Relaxed structures from a DFT study of Si on C's site near the interface of SiO2 on 4H-SiC(11-20)

They can include metastable forms and reference structures, such as a clean host or a free molecule. Learned potentials proposed many of the starting structures, and made any amorphous part.

A periodic cell (C79H4O57Si107, charge +4), relaxed in r2SCAN:
247
Lattice="10.6618 0 0 0 10.0772 0 0.455 0.5969 26.1351" pbc="T T T"
Si 0.86 0.041 0.104
Si 3.051 0.222 0.524
C 8.129 2.096 0.536
C 2.938 2.159 0.595
C 6.446 9.522 0.614
Si 8.131 0.198 0.735
Si 4.612 5.2 0.716
C 4.587 7.077 0.655
C 10.053 7.234 0.713
Si 6.373 7.63 0.661
Si 1.135 2.698 0.829
Si 6.356 2.727 0.772
C 0.957 4.57 0.765
C 6.366 4.597 0.805
Si 9.894 5.316 0.798
Si 1.17 7.281 0.801
Si 9.023 2.74 2.147
Si 5.492 0.166 2.18
Si 3.76 2.708 2.22
C 3.721 4.588 2.247
C 7.284 7.119 2.225
Si 3.762 7.742 2.225
C 3.704 9.639 2.164
Si 0.041 0.217 2.289
C 0.147 2.107 2.261
C 5.501 2.054 2.271
C 9.036 4.628 2.28
Si 1.96 5.166 2.324
Si 7.254 5.237 2.31
C 2.001 7.086 2.342
Si 9.042 7.789 2.261
C 8.972 9.664 2.281
Si 2.815 0.199 3.729
C 2.815 2.089 3.737
C 8.155 2.104 3.733
C 1.036 9.633 3.742
C 6.355 9.632 3.749
Si 8.111 0.212 3.803
Si 1.039 2.711 3.818
Si 6.375 2.705 3.801
C 1.035 4.594 3.822
C 6.365 4.594 3.819
Si 4.601 5.233 3.8
Si 9.92 5.233 3.821
C 4.617 7.129 3.767
C 9.927 7.131 3.78
Si 1.033 7.751 3.822
Si 6.389 7.752 3.777
Si 0.139 0.193 5.32
Si 5.463 0.19 5.302
C 0.144 2.083 5.328
C 5.477 2.082 5.323
Si 3.702 2.709 5.305
Si 9.031 2.716 5.306
C 3.7 4.6 5.322
C 9.032 4.601 5.339
Si 7.256 5.231 5.346
C 1.929 7.128 5.334
C 7.263 7.125 5.316
Si 3.708 7.754 5.309
Si 9.031 7.755 5.33
C 3.687 9.641 5.282
C 9.023 9.645 5.317
Si 1.93 5.234 5.354
Si 2.804 0.193 6.839
C 2.806 2.086 6.837
C 8.136 2.088 6.847
C 4.591 7.127 6.843
C 6.357 9.638 6.842
Si 8.133 0.195 6.859
Si 1.032 2.712 6.872
Si 6.361 2.711 6.864
C 1.033 4.599 6.877
C 6.363 4.598 6.874
Si 4.59 5.233 6.863
Si 9.921 5.234 6.873
C 9.923 7.128 6.859
Si 1.036 7.752 6.872
Si 6.366 7.751 6.853
C 1.029 9.639 6.851
Si 10.796 0.195 8.398
C 5.464 2.083 8.402
C 10.794 2.088 8.41
Si 3.688 2.711 8.379
Si 9.023 2.714 8.392
C 3.698 4.597 8.399
C 9.028 4.6 8.405
Si 1.924 5.233 8.412
Si 7.256 5.234 8.402
C 1.927 7.127 8.402
C 7.257 7.125 8.389
Si 3.701 7.749 8.382
Si 9.032 7.752 8.399
C 3.691 9.636 8.38
C 9.021 9.64 8.394
Si 5.466 10.265 8.388
C 2.789 2.08 9.908
C 8.123 2.084 9.938
Si 6.355 2.714 9.929
C 6.364 4.595 9.947
Si 4.59 5.231 9.93
Si 9.925 5.234 9.933
C 4.597 7.12 9.91
C 9.929 7.125 9.933
Si 6.372 7.747 9.923
Si 1.038 7.753 9.939
C 1.02 9.644 9.939
C 6.354 9.636 9.931
Si 2.796 10.264 9.922
Si 8.13 10.266 9.932
Si 1.015 2.716 9.95
C 1.035 4.599 9.954
Si 3.664 2.71 11.424
Si 3.708 7.735 11.437
C 5.439 2.078 11.489
C 10.774 2.101 11.525
Si 9.005 2.718 11.466
C 3.701 4.586 11.473
C 9.04 4.598 11.476
Si 1.932 5.238 11.485
Si 7.27 5.23 11.465
C 1.936 7.128 11.471
C 7.289 7.119 11.454
Si 9.062 7.753 11.474
C 3.685 9.624 11.469
C 9.015 9.642 11.469
Si 5.449 10.259 11.465
Si 10.789 10.279 11.485
C 2.74 2.058 12.919
C 4.657 7.064 12.918
C 8.075 2.054 13.034
Si 6.346 2.72 12.975
C 6.376 4.577 13.039
Si 4.603 5.183 13.009
Si 9.956 5.256 12.995
C 9.96 7.137 13.024
Si 6.403 7.741 12.969
Si 1.079 7.77 13.02
C 1.006 9.645 13.024
C 6.321 9.637 13
Si 8.105 10.235 13.009
Si 2.769 10.259 12.992
Si 1.008 2.758 13.066
C 1.089 4.649 13.065
Si 3.523 2.648 14.434
Si 3.884 7.68 14.43
Si 8.98 2.756 14.48
C 9.048 4.629 14.506
Si 7.304 5.303 14.522
C 7.268 7.159 14.522
C 2.093 7.255 14.546
C 3.714 9.578 14.527
C 8.995 9.574 14.494
Si 10.709 10.239 14.533
C 10.731 2.058 14.6
C 3.732 4.52 14.604
Si 1.991 5.359 14.614
Si 9.034 7.714 14.56
Si 5.526 10.19 14.606
C 5.34 2.018 14.677
H 8.516 9.96 15.403
H 2.883 2.102 15.65
O 0.977 5.097 15.847
O 4.763 7.261 15.762
O 3.079 9.527 15.806
O 5.526 2.681 15.858
O 6.436 4.967 15.874
O 9.714 6.944 15.88
O 6.226 9.444 15.871
O 0.581 9.51 15.89
O 8.473 2.348 15.996
O 0.357 2.46 15.986
Si 4.962 4.327 16.02
Si 10.026 5.333 15.958
Si 6.313 7.794 16.006
Si 1.785 8.441 15.998
Si 9.712 2.809 16.981
O 9.625 4.429 17.249
O 4.302 4.561 17.443
O 6.938 7.427 17.44
O 1.681 7.617 17.357
O 9.746 2.039 18.358
Si 7.123 8.098 18.921
Si 4.519 4.188 19.009
Si 1.71 7.729 18.975
O 8.569 8.838 18.965
O 5.805 9.033 19.106
O 4.076 2.668 19.232
O 6.09 4.303 19.334
O 3.297 7.914 19.263
O 0.602 8.844 19.377
O 3.588 10.322 19.659
O 1.348 6.384 19.808
Si 9.307 2.044 19.915
O 3.648 5.142 19.944
Si 4.376 8.953 19.86
Si 9.796 9.14 19.999
O 7.749 2.397 20.075
O 7.116 7.045 20.129
Si 3.291 1.687 20.224
O 1.718 2.045 20.208
O 9.672 0.594 20.474
Si 6.879 3.645 20.59
O 10.119 3.129 20.794
Si 2.39 5.646 20.815
Si 0.966 2.953 21.3
O 7.739 4.815 21.28
O 9.63 8.305 21.37
O 4.631 8.581 21.414
O 1.642 4.398 21.516
Si 7.076 6.26 21.534
O 5.823 3.194 21.709
O 3.703 1.763 21.789
O 2.95 6.6 22.009
O 5.547 6.188 22.078
Si 4.384 7.282 22.34
Si 4.999 2.191 22.627
O 7.904 6.964 22.727
O 1.035 2.22 22.783
Si 8.855 8.253 22.768
O 5.887 0.911 22.999
O 7.998 9.56 23.161
Si 7.193 0.661 23.899
O 8.124 1.999 23.919
O 4.47 7.789 23.883
O 4.549 2.916 24.005
O 9.938 8.017 23.957
Si 0.925 3.065 24.122
O 10.132 3.693 24.234
O 2.224 3.976 24.429
O 7.646 4.533 24.436
Si 8.653 3.257 24.77
O 0.959 9.688 25.043
Si 3.718 3.703 25.108
Si 4.082 8.318 25.329
Si 10.225 8.836 25.279
O 4.053 9.953 25.421
O 6.534 10.511 25.393
O 4.34 5.15 25.512
Si 7.785 5.792 25.48
O 7.481 7.422 25.474
O 2.541 7.747 25.642
O 9.262 10.105 25.587
O 0.933 2.235 25.654
H 6.039 2.883 25.742
O 9.4 5.669 25.672
H 1.932 5.512 26.003

A periodic cell (C79H4O57Si107), relaxed in r2SCAN:
247
Lattice="10.6618 0 0 0 10.0772 0 0.455 0.5969 26.1351" pbc="T T T"
Si 2.929 0.146 0.574
C 2.888 2.072 0.649
C 8.101 2.053 0.576
C 4.563 7.021 0.634
Si 1.091 7.668 0.644
C 6.45 9.45 0.596
Si 4.554 5.131 0.678
Si 6.358 7.555 0.656
Si 8.124 0.173 0.762
Si 6.337 2.67 0.788
C 0.94 4.512 0.774
C 6.333 4.542 0.786
Si 9.901 5.251 0.816
C 9.988 7.107 0.777
Si 1.072 2.653 0.892
Si 5.461 0.126 2.174
Si 3.716 2.669 2.226
Si 9.011 2.698 2.186
C 3.677 4.566 2.238
C 1.926 7.142 2.235
C 7.247 7.071 2.236
Si 3.712 7.705 2.208
C 3.683 9.599 2.185
Si 0.049 0.206 2.264
C 5.47 2.019 2.29
C 9 4.579 2.292
Si 1.904 5.207 2.252
Si 7.225 5.188 2.304
Si 9.012 7.744 2.269
C 8.951 9.626 2.301
C 0.116 2.095 2.372
Si 2.787 0.169 3.741
Si 8.091 0.176 3.808
C 2.793 2.063 3.764
C 8.122 2.067 3.761
Si 6.348 2.668 3.81
C 1.023 4.6 3.807
C 6.334 4.559 3.818
Si 4.566 5.199 3.783
Si 9.9 5.207 3.816
C 4.577 7.094 3.76
C 9.903 7.106 3.79
Si 1.016 7.74 3.781
Si 6.352 7.716 3.771
C 1.01 9.617 3.766
C 6.328 9.598 3.753
Si 1.016 2.705 3.851
Si 0.125 0.176 5.321
Si 5.442 0.163 5.302
C 5.455 2.056 5.338
Si 3.681 2.684 5.314
Si 9.012 2.689 5.317
C 3.68 4.576 5.322
C 9.012 4.578 5.34
Si 1.91 5.22 5.338
Si 7.234 5.204 5.34
C 1.908 7.111 5.316
C 7.239 7.1 5.313
Si 3.684 7.729 5.302
Si 9.013 7.732 5.327
C 3.668 9.616 5.293
C 9.005 9.621 5.327
C 0.127 2.07 5.365
Si 2.788 0.172 6.844
C 4.574 7.105 6.838
Si 6.35 7.729 6.85
C 6.341 9.616 6.843
Si 8.119 0.173 6.861
C 2.79 2.066 6.851
C 8.12 2.067 6.857
Si 1.015 2.694 6.889
Si 6.344 2.687 6.872
C 1.02 4.584 6.874
C 6.347 4.577 6.873
Si 4.573 5.209 6.859
Si 9.905 5.212 6.871
C 9.907 7.107 6.859
Si 1.02 7.734 6.859
C 1.012 9.62 6.858
C 5.454 2.067 8.408
C 10.784 2.072 8.424
Si 3.678 2.69 8.39
Si 9.009 2.695 8.4
C 3.687 4.58 8.398
C 9.018 4.583 8.401
Si 1.912 5.215 8.409
Si 7.242 5.213 8.404
C 1.913 7.11 8.393
C 7.244 7.107 8.386
Si 3.689 7.73 8.379
Si 9.02 7.734 8.396
C 3.679 9.618 8.382
C 9.009 9.622 8.396
Si 5.454 10.249 8.389
Si 10.785 10.254 8.402
C 2.784 2.065 9.917
C 8.116 2.072 9.935
C 6.357 4.583 9.943
Si 4.581 5.211 9.935
Si 9.914 5.216 9.932
C 4.587 7.105 9.905
C 9.919 7.111 9.928
Si 1.029 7.737 9.935
Si 6.362 7.734 9.923
C 1.01 9.627 9.939
C 6.342 9.623 9.928
Si 2.787 10.249 9.925
Si 8.119 10.253 9.932
Si 1.011 2.697 9.963
Si 6.341 2.694 9.95
C 1.027 4.585 9.95
Si 3.667 2.689 11.447
Si 3.702 7.722 11.437
C 5.441 2.075 11.492
C 10.771 2.089 11.52
Si 9 2.7 11.469
C 3.695 4.571 11.472
C 9.033 4.588 11.465
Si 1.928 5.22 11.487
Si 7.255 5.216 11.475
C 1.927 7.113 11.464
C 7.277 7.113 11.451
Si 9.049 7.744 11.469
C 3.675 9.612 11.462
C 9.005 9.63 11.465
Si 5.44 10.26 11.466
Si 10.78 10.266 11.483
C 2.735 2.046 12.927
C 4.647 7.047 12.91
C 8.078 2.057 12.994
Si 6.327 2.7 13.047
C 6.377 4.582 13.03
Si 4.595 5.17 13.018
Si 9.95 5.243 12.981
C 9.953 7.125 13.014
Si 6.382 7.75 12.964
Si 1.073 7.754 13.02
C 0.998 9.629 13.016
C 6.303 9.64 12.996
Si 2.764 10.244 12.998
Si 8.081 10.237 12.998
Si 1.018 2.736 13.067
C 1.081 4.634 13.06
Si 8.971 2.744 14.432
Si 3.859 7.694 14.412
Si 3.565 2.607 14.454
C 9.036 4.623 14.486
Si 7.286 5.314 14.509
C 2.075 7.221 14.543
C 7.261 7.174 14.513
Si 9.021 7.712 14.542
C 3.722 9.536 14.486
C 8.986 9.568 14.478
Si 10.694 10.23 14.514
C 10.716 2.048 14.575
C 5.354 2.054 14.574
C 3.723 4.512 14.605
Si 1.99 5.34 14.616
Si 5.447 10.238 14.587
H 8.499 9.949 15.383
H 2.868 2.093 15.647
O 4.762 7.281 15.749
O 0.958 5.069 15.844
O 3.061 9.5 15.812
O 6.199 9.488 15.843
O 8.438 2.342 15.943
O 5.472 2.707 15.888
O 6.438 5.022 15.874
Si 10.011 5.315 15.933
O 9.696 6.928 15.868
O 0.559 9.487 15.87
O 0.334 2.445 15.976
Si 4.99 4.298 16.005
Si 6.299 7.842 15.987
Si 1.784 8.431 15.967
Si 9.674 2.792 16.924
O 9.594 4.408 17.226
O 4.371 4.631 17.446
O 6.956 7.536 17.443
O 1.669 7.642 17.357
O 9.661 1.98 18.28
Si 7.185 8.192 18.924
Si 4.599 4.263 18.996
Si 1.764 7.843 18.953
O 8.634 8.934 18.992
O 5.873 9.135 19.141
O 4.288 2.709 19.237
O 3.36 8.036 19.203
O 6.145 4.447 19.409
O 0.669 8.978 19.36
O 3.613 10.419 19.712
Si 9.327 2.135 19.85
O 1.414 6.533 19.834
O 3.661 5.175 19.914
Si 4.423 9.058 19.86
O 1.843 2.324 20.036
Si 9.873 9.265 20.015
O 7.771 2.472 20.075
O 7.227 7.138 20.142
Si 3.361 1.828 20.204
O 9.728 0.719 20.482
O 10.181 3.309 20.534
Si 6.923 3.717 20.634
Si 2.442 5.735 20.807
Si 0.986 3.109 21.179
O 7.823 4.873 21.297
O 9.768 8.444 21.4
O 4.679 8.644 21.401
O 1.625 4.552 21.498
Si 7.224 6.343 21.549
O 3.729 1.914 21.777
O 5.919 3.224 21.779
O 3.071 6.648 21.993
O 5.7 6.311 22.109
Si 4.483 7.352 22.346
O 0.98 2.22 22.487
Si 5.04 2.211 22.654
O 8.143 6.981 22.715
Si 9.013 8.331 22.811
O 5.85 0.846 22.941
O 8.008 9.535 23.163
Si 7.129 0.595 23.891
O 4.535 7.846 23.883
O 7.976 1.953 23.966
O 10.124 8.191 24
Si 0.932 2.414 24.111
O 4.667 2.873 24.073
O 10.162 3.267 24.161
O 1.202 0.761 24.423
O 2.199 3.499 24.386
O 7.705 4.459 24.421
Si 8.693 3.15 24.78
Si 3.646 3.534 25.127
Si 4.045 8.308 25.332
O 6.504 10.356 25.366
O 4.234 5.03 25.518
Si 7.821 5.698 25.489
O 7.518 7.338 25.485
Si 10.268 8.814 25.465
O 4.042 9.937 25.471
O 2.511 7.725 25.562
O 9.334 10.136 25.599
O 9.437 5.531 25.664
H 6.035 2.787 25.77
O 0.712 2.3 25.971
H 1.879 5.463 25.994
Si 1.194 10.622 26.108

A periodic cell (C79H4O57Si107, charge -2), relaxed in r2SCAN:
247
Lattice="10.6618 0 0 0 10.0772 0 0.455 0.5969 26.1351" pbc="T T T"
Si 2.839 0.184 0.552
C 8.081 2.042 0.556
C 2.885 2.116 0.625
C 6.395 9.456 0.637
Si 8.097 0.152 0.733
Si 4.567 5.144 0.713
C 4.561 7.025 0.675
Si 6.348 7.559 0.679
Si 6.332 2.666 0.795
C 6.342 4.539 0.822
C 0.985 4.567 0.845
Si 9.942 5.299 0.805
C 9.999 7.135 0.772
Si 1.051 2.703 0.871
Si 1.121 7.79 0.872
Si 0.109 0.11 2.128
Si 9.04 2.678 2.147
Si 5.424 0.118 2.17
Si 3.713 2.667 2.206
Si 3.698 7.7 2.242
Si 9.036 7.735 2.244
C 3.643 9.604 2.185
C 0.129 2.047 2.345
C 5.464 2.006 2.298
C 3.702 4.545 2.267
C 9.025 4.572 2.287
Si 1.933 5.194 2.311
Si 7.252 5.18 2.314
C 7.258 7.061 2.252
C 8.964 9.614 2.267
C 1.975 7.043 2.367
Si 2.776 0.156 3.735
C 8.132 2.057 3.75
C 6.334 9.59 3.749
Si 8.111 0.165 3.768
C 2.797 2.049 3.766
Si 1.009 2.667 3.825
Si 6.357 2.654 3.798
C 6.351 4.546 3.834
C 1.027 4.555 3.843
Si 4.583 5.19 3.787
Si 9.918 5.191 3.806
C 4.602 7.088 3.788
C 9.916 7.093 3.801
Si 1.037 7.724 3.806
Si 6.368 7.709 3.77
C 1.015 9.606 3.771
Si 5.451 0.147 5.289
Si 0.132 0.157 5.295
C 5.462 2.041 5.34
Si 3.685 2.669 5.298
Si 9.02 2.673 5.297
C 3.691 4.561 5.335
C 9.022 4.562 5.346
Si 1.916 5.198 5.343
Si 7.249 5.19 5.338
C 7.253 7.085 5.326
Si 3.693 7.714 5.306
Si 9.027 7.717 5.316
C 3.678 9.601 5.301
C 9.01 9.606 5.319
C 0.128 2.047 5.367
C 1.919 7.09 5.359
Si 8.128 0.157 6.843
Si 6.361 7.713 6.844
C 6.35 9.6 6.846
Si 2.793 10.231 6.834
C 2.796 2.049 6.853
C 8.126 2.051 6.856
Si 1.019 2.674 6.875
Si 6.351 2.671 6.861
C 1.028 4.563 6.89
C 6.357 4.561 6.881
Si 4.582 5.193 6.855
Si 9.915 5.195 6.862
C 4.586 7.088 6.854
C 9.917 7.091 6.868
Si 1.031 7.718 6.866
C 1.016 9.604 6.864
C 5.461 2.05 8.41
C 10.79 2.053 8.427
Si 3.684 2.672 8.38
Si 9.016 2.677 8.387
C 3.695 4.562 8.404
C 9.026 4.565 8.405
Si 1.921 5.196 8.408
Si 7.251 5.195 8.397
C 1.924 7.092 8.412
C 7.255 7.09 8.393
Si 3.699 7.713 8.377
Si 9.03 7.717 8.389
C 3.686 9.601 8.387
C 9.016 9.605 8.395
Si 5.462 10.232 8.379
Si 10.793 10.236 8.391
C 2.792 2.047 9.918
C 8.123 2.054 9.933
Si 6.348 2.675 9.941
C 6.366 4.564 9.945
Si 4.59 5.193 9.929
Si 9.923 5.198 9.925
C 4.597 7.087 9.912
C 9.929 7.093 9.932
Si 1.039 7.719 9.935
Si 6.372 7.716 9.917
C 1.018 9.61 9.942
C 6.35 9.606 9.93
Si 2.796 10.231 9.918
Si 8.128 10.235 9.921
Si 1.018 2.679 9.955
C 1.036 4.566 9.958
Si 3.674 2.67 11.441
Si 3.712 7.703 11.435
C 5.448 2.056 11.493
C 10.779 2.071 11.521
Si 9.008 2.681 11.459
C 3.704 4.553 11.472
C 9.043 4.57 11.465
Si 1.938 5.201 11.484
Si 7.265 5.197 11.466
C 1.938 7.094 11.472
C 7.287 7.095 11.453
Si 9.059 7.725 11.463
C 3.684 9.593 11.464
C 9.013 9.612 11.464
Si 5.449 10.241 11.46
Si 10.79 10.248 11.476
C 2.744 2.027 12.927
C 4.657 7.028 12.914
C 8.085 2.037 12.988
Si 6.335 2.68 13.042
C 6.387 4.563 13.026
Si 4.605 5.151 13.01
Si 9.962 5.224 12.973
C 9.965 7.106 13.013
Si 1.085 7.735 13.019
Si 6.393 7.73 12.96
C 1.008 9.61 13.014
C 6.312 9.621 12.996
Si 2.774 10.224 12.994
Si 8.09 10.217 12.99
Si 1.026 2.717 13.062
C 1.092 4.615 13.062
Si 3.574 2.589 14.45
Si 8.979 2.726 14.419
Si 3.87 7.674 14.413
C 9.049 4.604 14.478
Si 7.3 5.293 14.495
C 7.272 7.153 14.507
Si 9.032 7.69 14.537
C 3.732 9.517 14.486
C 8.995 9.547 14.474
Si 10.702 10.213 14.504
C 5.363 2.033 14.575
C 10.72 2.029 14.569
C 3.735 4.492 14.598
Si 2 5.32 14.614
C 2.085 7.203 14.55
Si 5.459 10.214 14.587
H 8.51 9.928 15.38
H 2.877 2.08 15.645
O 4.777 7.261 15.749
O 0.969 5.046 15.843
O 3.072 9.482 15.814
O 6.212 9.462 15.843
O 8.435 2.325 15.925
O 5.475 2.686 15.891
O 6.46 4.991 15.86
Si 10.02 5.291 15.927
O 9.707 6.904 15.863
O 0.571 9.479 15.861
O 0.331 2.421 15.975
Si 5.006 4.283 15.995
Si 6.317 7.814 15.987
Si 1.791 8.418 15.969
Si 9.666 2.763 16.919
O 9.596 4.382 17.217
O 4.391 4.659 17.416
O 6.989 7.482 17.427
O 1.651 7.652 17.367
O 9.625 1.941 18.264
Si 7.199 8.108 18.932
Si 4.583 4.425 19
Si 1.709 7.947 18.957
O 8.603 8.921 19
O 5.879 9.011 19.139
O 3.256 8.305 19.201
O 0.586 9.048 19.326
O 3.974 3.013 19.371
O 6.143 4.402 19.384
O 3.996 0.55 19.671
Si 9.316 2.151 19.841
O 3.82 5.597 19.781
O 1.413 6.639 19.852
Si 4.456 9.125 19.888
Si 9.813 9.288 20.045
O 1.744 2.012 20.09
O 7.766 2.489 20.062
O 7.267 7.045 20.131
Si 3.333 1.859 20.274
O 10.216 3.336 20.435
O 9.662 0.74 20.506
Si 6.879 3.691 20.651
Si 2.517 5.824 20.725
Si 1.008 3.072 21.107
O 1.849 4.449 21.134
O 7.755 4.833 21.358
O 9.735 8.457 21.413
O 4.613 8.662 21.42
Si 7.209 6.327 21.589
O 5.839 3.156 21.728
O 3.658 1.892 21.85
O 3.043 6.641 22.019
O 5.678 6.363 22.123
Si 4.441 7.378 22.398
O 0.985 2.421 22.515
Si 4.992 2.188 22.704
O 8.15 6.972 22.717
Si 8.99 8.345 22.85
O 5.799 0.827 22.986
O 7.931 9.526 23.121
Si 7.097 0.579 23.938
O 4.457 7.854 23.926
O 7.892 1.97 23.964
O 10.027 3.356 23.973
O 10.104 8.218 24.005
O 4.663 2.921 24.084
Si 0.893 2.65 24.164
O 2.229 3.714 24.324
O 1.274 1.036 24.436
O 7.64 4.493 24.438
Si 8.646 3.176 24.75
Si 3.633 3.614 25.127
Si 3.979 8.309 25.405
O 6.445 10.356 25.401
O 4.281 5.084 25.523
Si 7.822 5.703 25.526
O 7.491 7.334 25.502
Si 10.283 8.913 25.471
O 4.018 9.94 25.495
O 9.078 10.035 25.523
O 9.436 5.511 25.684
O 2.482 7.729 25.705
H 6.006 2.807 25.786
O 0.555 2.75 25.861
Si 1.207 10.503 26.012
H 1.947 5.53 26.084

A periodic cell (C79H4O57Si107, charge -1, net moment 1 μB), relaxed in r2SCAN:
247
Lattice="10.6618 0 0 0 10.0772 0 0.455 0.5969 26.1351" pbc="T T T"
Si 2.861 0.143 0.557
C 2.876 2.084 0.648
C 8.086 2.052 0.577
C 6.406 9.46 0.623
Si 4.556 5.135 0.708
C 4.555 7.017 0.665
Si 6.343 7.562 0.669
Si 8.097 0.163 0.755
Si 6.329 2.672 0.799
C 0.946 4.521 0.797
C 6.333 4.543 0.811
Si 9.923 5.305 0.81
C 10.017 7.162 0.778
Si 1.138 7.746 0.793
Si 1.055 2.657 0.885
Si 5.427 0.117 2.172
Si 0.084 0.152 2.199
Si 3.709 2.658 2.223
Si 9.021 2.692 2.172
C 7.253 7.07 2.241
Si 3.7 7.689 2.237
C 3.645 9.59 2.187
C 5.46 2.007 2.297
C 3.685 4.542 2.259
C 9.013 4.585 2.287
Si 1.912 5.178 2.286
Si 7.237 5.187 2.312
C 1.955 7.055 2.323
Si 9.027 7.745 2.258
C 8.956 9.623 2.287
C 0.116 2.067 2.361
Si 2.774 0.151 3.742
Si 8.097 0.169 3.789
C 2.789 2.046 3.77
C 8.123 2.062 3.757
Si 1.007 2.676 3.844
Si 6.348 2.657 3.806
C 6.34 4.549 3.827
C 1.019 4.564 3.83
Si 4.571 5.187 3.789
Si 9.905 5.196 3.814
C 4.592 7.084 3.781
C 9.907 7.095 3.8
Si 1.026 7.717 3.802
Si 6.36 7.709 3.772
C 1.007 9.598 3.775
C 6.324 9.59 3.75
Si 5.442 0.149 5.297
Si 0.123 0.156 5.311
C 5.455 2.042 5.341
Si 3.679 2.668 5.309
Si 9.012 2.675 5.309
C 3.683 4.56 5.331
C 9.014 4.563 5.345
Si 1.91 5.199 5.343
Si 7.239 5.191 5.34
C 1.913 7.091 5.345
C 7.244 7.087 5.321
Si 3.687 7.713 5.309
Si 9.017 7.718 5.324
C 3.669 9.6 5.3
C 9.002 9.607 5.325
C 0.123 2.048 5.369
C 4.579 7.088 6.85
Si 6.353 7.714 6.848
C 6.342 9.601 6.846
Si 2.787 10.232 6.842
Si 8.12 0.158 6.853
C 2.79 2.049 6.855
C 8.12 2.052 6.858
Si 1.014 2.675 6.884
Si 6.344 2.672 6.868
C 1.022 4.565 6.884
C 6.35 4.562 6.878
Si 4.575 5.193 6.859
Si 9.908 5.197 6.868
C 9.91 7.092 6.866
Si 1.024 7.717 6.867
C 1.011 9.603 6.864
C 5.455 2.051 8.41
C 10.785 2.054 8.427
Si 3.679 2.673 8.386
Si 9.01 2.678 8.393
C 3.689 4.563 8.402
C 9.02 4.566 8.403
Si 1.915 5.197 8.41
Si 7.245 5.196 8.401
C 1.917 7.092 8.405
C 7.248 7.091 8.39
Si 3.693 7.713 8.38
Si 9.023 7.718 8.394
C 3.68 9.601 8.386
C 9.01 9.606 8.396
Si 5.456 10.233 8.385
Si 10.787 10.237 8.398
C 2.786 2.048 9.919
C 8.117 2.054 9.932
Si 6.342 2.676 9.946
C 6.36 4.565 9.944
Si 4.585 5.194 9.932
Si 9.918 5.199 9.928
C 4.591 7.087 9.91
C 9.923 7.094 9.931
Si 1.033 7.72 9.937
Si 6.366 7.717 9.92
C 1.012 9.61 9.942
C 6.344 9.607 9.929
Si 2.79 10.232 9.923
Si 8.122 10.236 9.926
Si 1.013 2.68 9.96
C 1.031 4.568 9.955
Si 3.669 2.671 11.445
Si 3.707 7.704 11.438
C 5.442 2.057 11.492
C 10.774 2.071 11.521
Si 9.003 2.682 11.46
C 3.699 4.553 11.472
C 9.038 4.571 11.463
Si 1.934 5.202 11.486
Si 7.26 5.199 11.469
C 1.933 7.095 11.47
C 7.282 7.096 11.451
Si 9.054 7.727 11.466
C 3.679 9.594 11.464
C 9.009 9.612 11.464
Si 5.443 10.242 11.463
Si 10.784 10.248 11.48
C 2.739 2.028 12.928
C 4.652 7.029 12.914
C 8.079 2.037 12.982
Si 6.33 2.681 13.043
C 6.382 4.563 13.025
Si 4.6 5.152 13.013
Si 9.958 5.226 12.973
C 9.961 7.107 13.011
Si 1.08 7.736 13.021
Si 6.388 7.731 12.961
C 1.004 9.611 13.015
C 6.307 9.622 12.997
Si 2.769 10.226 12.997
Si 8.085 10.218 12.992
Si 1.022 2.719 13.065
C 1.088 4.616 13.061
Si 8.972 2.728 14.412
Si 3.867 7.674 14.416
Si 3.57 2.59 14.453
C 9.045 4.605 14.475
Si 7.298 5.294 14.495
C 7.269 7.154 14.506
Si 9.028 7.691 14.538
C 3.728 9.517 14.488
C 8.99 9.548 14.474
Si 10.696 10.213 14.506
C 5.358 2.034 14.576
C 10.713 2.029 14.568
C 3.731 4.493 14.6
Si 1.996 5.321 14.616
C 2.081 7.204 14.551
Si 5.455 10.216 14.589
H 8.505 9.928 15.381
H 2.869 2.08 15.646
O 0.964 5.043 15.845
O 4.776 7.261 15.751
O 3.068 9.483 15.814
O 6.21 9.463 15.845
O 8.417 2.327 15.911
O 5.469 2.687 15.892
O 6.458 4.991 15.86
Si 10.015 5.289 15.927
O 9.704 6.903 15.863
O 0.565 9.478 15.862
O 0.316 2.42 15.976
Si 5.004 4.284 15.993
Si 6.316 7.816 15.986
Si 1.787 8.419 15.969
Si 9.644 2.762 16.909
O 9.585 4.379 17.215
O 4.397 4.661 17.42
O 6.998 7.489 17.426
O 1.653 7.653 17.37
O 9.575 1.927 18.246
Si 7.223 8.118 18.924
Si 4.601 4.434 18.999
Si 1.729 7.957 18.955
O 8.63 8.929 18.997
O 5.907 9.024 19.147
O 3.28 8.309 19.188
O 0.616 9.066 19.332
O 4.002 3.021 19.387
O 6.161 4.419 19.39
O 4.012 0.554 19.687
Si 9.302 2.152 19.823
O 3.834 5.602 19.785
O 1.432 6.657 19.865
Si 4.477 9.129 19.88
Si 9.838 9.303 20.038
O 1.758 2.024 20.073
O 7.758 2.48 20.1
O 7.3 7.055 20.129
Si 3.346 1.866 20.271
O 10.216 3.355 20.37
O 9.681 0.756 20.504
Si 6.887 3.706 20.658
Si 2.533 5.83 20.724
Si 0.999 3.093 21.052
O 1.852 4.457 21.138
O 7.782 4.836 21.363
O 9.761 8.478 21.416
O 4.629 8.661 21.415
Si 7.243 6.335 21.58
O 5.832 3.203 21.745
O 3.652 1.907 21.858
O 3.07 6.626 22.031
O 5.713 6.365 22.12
Si 4.47 7.371 22.38
O 0.9 2.444 22.466
Si 4.995 2.206 22.693
O 8.181 6.977 22.719
Si 9.016 8.354 22.843
O 5.833 0.861 22.97
O 7.957 9.531 23.143
Si 7.125 0.604 23.919
O 4.497 7.847 23.914
O 7.966 1.973 23.952
O 10.125 8.238 24.014
Si 0.92 2.555 24.098
O 4.654 2.904 24.095
O 10.12 3.364 24.163
O 1.278 0.927 24.304
O 2.199 3.627 24.376
O 7.674 4.48 24.444
Si 8.668 3.169 24.788
Si 3.631 3.575 25.146
Si 4.013 8.305 25.377
O 6.479 10.395 25.391
O 4.248 5.057 25.535
Si 7.811 5.715 25.513
O 7.477 7.344 25.487
Si 10.311 8.925 25.47
O 4.047 9.932 25.491
O 2.489 7.743 25.644
O 9.161 10.095 25.553
O 9.425 5.569 25.682
H 6.019 2.806 25.781
O 0.681 2.373 25.925
H 1.908 5.488 26.037
Si 1.188 10.633 25.965
